Relaxed surfaces of ScLuAs2 (I41/amd)

Miller indices refer to the conventional cell with roughly a = 5.6 Å, c = 11.2 Å. A slab's termination, or an adsorbate's site, needn't be the most stable one. Unless it was free, the lattice is the bulk crystal's, which may come from another functional.

A (100) slab (16 As, 8 Lu and 8 Sc atoms), relaxed in RPBE:
32
Lattice="5.6559 0 0 0 11.2834 0 0 0 23.7239" pbc="T T F"
As 2.828 0.053 7.515
As 0 2.768 7.515
As 2.828 5.592 7.531
As 0 8.512 7.531
Lu 0 5.626 7.709
Lu 2.828 8.479 7.709
Sc 0 0.015 7.805
Sc 2.828 2.806 7.805
Lu 0 2.825 10.415
Sc 2.828 5.645 10.402
Sc 0 8.459 10.402
Lu 2.828 11.279 10.415
As 2.828 2.864 10.507
As 0 5.685 10.469
As 2.828 8.419 10.469
As 0 11.241 10.507
As 2.828 5.599 13.217
As 0 8.505 13.217
Sc 0 0.004 13.321
As 2.828 0.044 13.255
As 0 2.777 13.255
Sc 2.828 2.817 13.321
Lu 0 5.637 13.309
Lu 2.828 8.467 13.309
Sc 2.828 5.657 15.919
Sc 0 8.448 15.919
Lu 0 2.837 16.015
Lu 2.828 11.267 16.015
As 2.828 2.87 16.193
As 0 5.695 16.209
As 2.828 8.409 16.209
As 0 11.234 16.193

A (100) slab with O added as an adsorbate (32 As, 16 Lu, 1 O and 16 Sc atoms), relaxed in RPBE with the first 32 atoms held:
65
Lattice="-11.3119 0 0 -5.6559 -11.2834 0 0 0 23.7239" pbc="T T F"
As -14.14 -11.23 6.265
As -8.484 -11.23 6.265
As -11.312 -8.516 6.265
As -5.656 -8.516 6.265
As -14.14 -5.691 6.281
As -8.484 -5.691 6.281
As -11.312 -2.771 6.281
As -5.656 -2.771 6.281
Lu -11.312 -5.658 6.459
Lu -5.656 -5.658 6.459
Lu -8.484 -2.805 6.459
Lu -2.828 -2.805 6.459
Sc -11.312 -11.268 6.555
Sc -5.656 -11.268 6.555
Sc -14.14 -8.477 6.555
Sc -8.484 -8.477 6.555
Lu -11.312 -8.458 9.165
Lu -5.656 -8.458 9.165
As -11.312 -5.598 9.219
Sc -8.484 -5.638 9.152
As -5.656 -5.598 9.219
Sc -2.828 -5.638 9.152
As -8.484 -2.865 9.219
As -2.828 -2.865 9.219
Sc -11.312 -2.825 9.152
Sc -5.656 -2.825 9.152
Lu -8.484 -0.004 9.165
Lu -2.828 -0.004 9.165
As -14.14 -8.42 9.257
As -8.484 -8.42 9.257
As -11.312 -0.043 9.257
As -5.656 -0.043 9.257
As -8.528 -5.702 11.949
As -5.642 -2.755 11.938
As -14.122 -11.267 11.986
Sc -11.282 -11.272 12.046
As -8.454 -11.248 12.006
As -11.284 -8.508 11.99
As -5.637 -8.474 12.049
As -2.881 -5.704 12.018
As -11.309 -2.785 11.968
Sc -16.943 -11.281 12.079
Sc -14.117 -8.496 12.074
Sc -8.458 -8.478 12.075
Lu -11.354 -5.656 12.059
Lu -5.704 -5.616 12.059
Lu -8.473 -2.841 12.058
Lu -2.814 -2.837 12.067
Sc -5.549 -2.643 14.634
Sc -8.704 -5.715 14.656
Sc -11.3 -2.841 14.671
Lu -8.438 -0.092 14.742
As -13.994 -8.587 14.837
Lu -11.245 -8.464 14.752
Lu -5.529 -8.393 14.845
Sc -2.919 -5.761 14.769
Lu -2.76 -0.028 14.768
As -8.409 -8.443 14.946
As -8.432 -2.946 14.923
As -11.391 -5.618 14.994
As -2.799 -2.915 14.961
As -11.253 -0.075 14.968
As -5.586 -0.007 14.957
As -6.045 -5.241 15.068
O -4.657 -6.516 15.591

A (100) slab with O added as an adsorbate (32 As, 16 Lu, 1 O and 16 Sc atoms), relaxed in RPBE with the first 32 atoms held:
65
Lattice="-11.3119 0 0 -5.6559 -11.2834 0 0 0 23.7239" pbc="T T F"
As -14.14 -11.23 6.265
As -8.484 -11.23 6.265
As -11.312 -8.516 6.265
As -5.656 -8.516 6.265
As -14.14 -5.691 6.281
As -8.484 -5.691 6.281
As -11.312 -2.771 6.281
As -5.656 -2.771 6.281
Lu -11.312 -5.658 6.459
Lu -5.656 -5.658 6.459
Lu -8.484 -2.805 6.459
Lu -2.828 -2.805 6.459
Sc -11.312 -11.268 6.555
Sc -5.656 -11.268 6.555
Sc -14.14 -8.477 6.555
Sc -8.484 -8.477 6.555
Lu -11.312 -8.458 9.165
Lu -5.656 -8.458 9.165
As -11.312 -5.598 9.219
Sc -8.484 -5.638 9.152
As -5.656 -5.598 9.219
Sc -2.828 -5.638 9.152
As -8.484 -2.865 9.219
As -2.828 -2.865 9.219
Sc -11.312 -2.825 9.152
Sc -5.656 -2.825 9.152
Lu -8.484 -0.004 9.165
Lu -2.828 -0.004 9.165
As -14.14 -8.42 9.257
As -8.484 -8.42 9.257
As -11.312 -0.043 9.257
As -5.656 -0.043 9.257
As -11.321 -2.799 11.944
As -14.15 -11.221 12.039
As -8.507 -11.233 11.992
Sc -14.132 -8.466 12.029
As -11.289 -8.514 12.005
As -5.624 -8.514 12.032
As -14.147 -5.672 11.964
As -8.48 -5.685 11.972
As -5.671 -2.778 11.973
Lu -2.844 -2.805 12.048
Sc -11.332 -11.281 12.08
Sc -8.45 -8.467 12.068
Lu -11.318 -5.661 12.061
Lu -5.66 -5.655 12.068
Lu -8.496 -2.81 12.069
Sc -0.013 -0.014 12.067
Sc -11.324 -2.879 14.643
Sc -8.47 -5.616 14.676
Sc -2.883 -5.464 14.664
Sc -5.693 -2.839 14.678
Lu -11.115 -8.485 14.761
Lu -5.53 -8.531 14.843
As -0.113 -0.189 14.813
Lu -2.872 -0.01 14.753
Lu -14.234 -11.227 14.857
As -13.887 -8.173 14.939
As -11.333 -5.628 14.927
As -5.706 -0.055 14.946
As -8.375 -8.421 14.987
As -5.662 -5.608 14.965
As -8.517 -2.877 14.984
As -2.876 -2.829 14.976
O -15.074 -9.417 15.813

A (100) slab with O added as an adsorbate (32 As, 16 Lu, 1 O and 16 Sc atoms), relaxed in RPBE with the first 32 atoms held:
65
Lattice="-11.3119 0 0 -5.6559 -11.2834 0 0 0 23.7239" pbc="T T F"
As -14.14 -11.23 6.265
As -8.484 -11.23 6.265
As -11.312 -8.516 6.265
As -5.656 -8.516 6.265
As -14.14 -5.691 6.281
As -8.484 -5.691 6.281
As -11.312 -2.771 6.281
As -5.656 -2.771 6.281
Lu -11.312 -5.658 6.459
Lu -5.656 -5.658 6.459
Lu -8.484 -2.805 6.459
Lu -2.828 -2.805 6.459
Sc -11.312 -11.268 6.555
Sc -5.656 -11.268 6.555
Sc -14.14 -8.477 6.555
Sc -8.484 -8.477 6.555
Lu -11.312 -8.458 9.165
Lu -5.656 -8.458 9.165
As -11.312 -5.598 9.219
Sc -8.484 -5.638 9.152
As -5.656 -5.598 9.219
Sc -2.828 -5.638 9.152
As -8.484 -2.865 9.219
As -2.828 -2.865 9.219
Sc -11.312 -2.825 9.152
Sc -5.656 -2.825 9.152
Lu -8.484 -0.004 9.165
Lu -2.828 -0.004 9.165
As -14.14 -8.42 9.257
As -8.484 -8.42 9.257
As -11.312 -0.043 9.257
As -5.656 -0.043 9.257
As -11.284 -2.779 11.945
As -14.113 -11.235 12.008
As -8.467 -11.22 11.986
As -11.317 -8.503 12.007
As -5.646 -8.525 11.991
As -8.527 -5.671 11.953
Lu -5.699 -5.669 12.048
As -2.878 -5.667 12.023
As -5.63 -2.805 12.017
Sc -11.282 -0.006 12.048
Sc -11.288 -11.281 12.08
Sc -14.131 -8.451 12.088
Sc -8.478 -8.448 12.067
Lu -11.355 -5.641 12.06
Lu -8.456 -2.808 12.068
Lu -2.803 -2.795 12.052
Lu -8.441 -11.234 14.741
Lu -5.587 -8.636 14.746
Sc -8.709 -5.56 14.661
Sc -11.248 -2.824 14.651
Lu -11.3 -8.444 14.769
Sc -2.963 -5.489 14.773
Sc -5.511 -2.887 14.76
Lu -8.42 -0.012 14.772
As -8.44 -8.353 14.891
As -2.64 -2.717 14.876
As -14.116 -8.373 14.95
As -6.02 -5.9 15.03
As -11.404 -5.57 14.989
As -8.414 -2.856 14.97
As -11.245 -0.097 14.959
As -5.595 -0.036 14.973
O -4.695 -4.605 15.592

A (100) slab (32 As, 16 Lu and 16 Sc atoms), relaxed in RPBE with the first 32 atoms held:
64
Lattice="-11.3119 0 0 -5.6559 -11.2834 0 0 0 23.7239" pbc="T T F"
As -14.14 -11.23 6.265
As -8.484 -11.23 6.265
As -11.312 -8.516 6.265
As -5.656 -8.516 6.265
As -14.14 -5.691 6.281
As -8.484 -5.691 6.281
As -11.312 -2.771 6.281
As -5.656 -2.771 6.281
Lu -11.312 -5.658 6.459
Lu -5.656 -5.658 6.459
Lu -8.484 -2.805 6.459
Lu -2.828 -2.805 6.459
Sc -11.312 -11.268 6.555
Sc -5.656 -11.268 6.555
Sc -14.14 -8.477 6.555
Sc -8.484 -8.477 6.555
Lu -11.312 -8.458 9.165
Lu -5.656 -8.458 9.165
As -11.312 -5.598 9.219
Sc -8.484 -5.638 9.152
As -5.656 -5.598 9.219
Sc -2.828 -5.638 9.152
As -8.484 -2.865 9.219
As -2.828 -2.865 9.219
Sc -11.312 -2.825 9.152
Sc -5.656 -2.825 9.152
Lu -8.484 -0.004 9.165
Lu -2.828 -0.004 9.165
As -14.14 -8.42 9.257
As -8.484 -8.42 9.257
As -11.312 -0.043 9.257
As -5.656 -0.043 9.257
As -14.14 -11.241 12.005
As -8.484 -11.241 12.005
As -11.312 -8.508 12.005
As -5.656 -8.508 12.004
As -14.139 -5.685 11.968
As -8.483 -5.685 11.968
As -11.312 -2.78 11.968
As -5.656 -2.78 11.968
Sc -11.312 -11.281 12.069
Sc -5.656 -11.281 12.07
Sc -14.14 -8.468 12.07
Sc -8.484 -8.468 12.07
Lu -11.311 -5.647 12.059
Lu -5.655 -5.647 12.058
Lu -8.484 -2.818 12.059
Lu -2.828 -2.818 12.059
Sc -8.483 -5.629 14.669
Sc -2.826 -5.628 14.669
Sc -11.312 -2.838 14.67
Sc -5.652 -2.839 14.669
Lu -11.312 -8.449 14.764
Lu -5.655 -8.448 14.764
Lu -8.484 -0.019 14.764
Lu -2.828 -0.017 14.765
As -14.139 -8.417 14.942
As -8.484 -8.414 14.943
As -11.312 -0.05 14.944
As -5.656 -0.052 14.943
As -11.311 -5.591 14.96
As -5.654 -5.592 14.959
As -8.483 -2.877 14.96
As -2.827 -2.874 14.959
